Relaxed structures from a DFT study of a free-standing (010) film of 2 cation layers cut from polar orthorhombic (Pca21) Hf0.5Zr0.5O2; polar axis c, Hf and Zr in alternate planes, bare

They can include metastable forms, forms that only their symmetry keeps from distorting, and reference structures, such as a clean host or a free molecule. Many lattices were held, and may come from another functional. Learned potentials proposed many of the starting structures, and made any amorphous part.

A film (2 Hf, 8 O and 2 Zr atoms), relaxed in r2SCAN+rVV10:
12
Lattice="5.0614 0 0 -0.0189 5.2481 0 0 0 18.2" pbc="T T F"
O 2.937 0.833 7.005
O 0.422 1.744 7.004
Zr 3.87 2.241 7.982
Hf 1.345 0.363 8.066
O 2.509 3.861 8.672
O -0.007 4.029 8.676
O 2.519 1.237 9.528
O 0.003 1.405 9.524
Hf 1.335 2.987 10.134
Zr 3.86 4.866 10.218
O 2.927 3.457 11.195
O 0.412 4.369 11.196

A film (2 Hf, 8 O and 2 Zr atoms), relaxed in r2SCAN+rVV10:
12
Lattice="5.0614 0 0 -0.0189 5.2481 0 0 0 18.3" pbc="T T F"
O 0.131 1.62 7.019
O 4.469 4.262 7.012
Zr 3.921 2.672 8.017
Hf 0.656 0.049 8.113
O 2.316 1.388 8.736
O 2.216 4.018 8.743
O 4.774 1.227 9.564
O 4.855 3.844 9.557
Hf 1.372 2.565 10.187
Zr 3.15 5.19 10.283
O 1.897 0.994 11.281
O 2.602 3.601 11.288
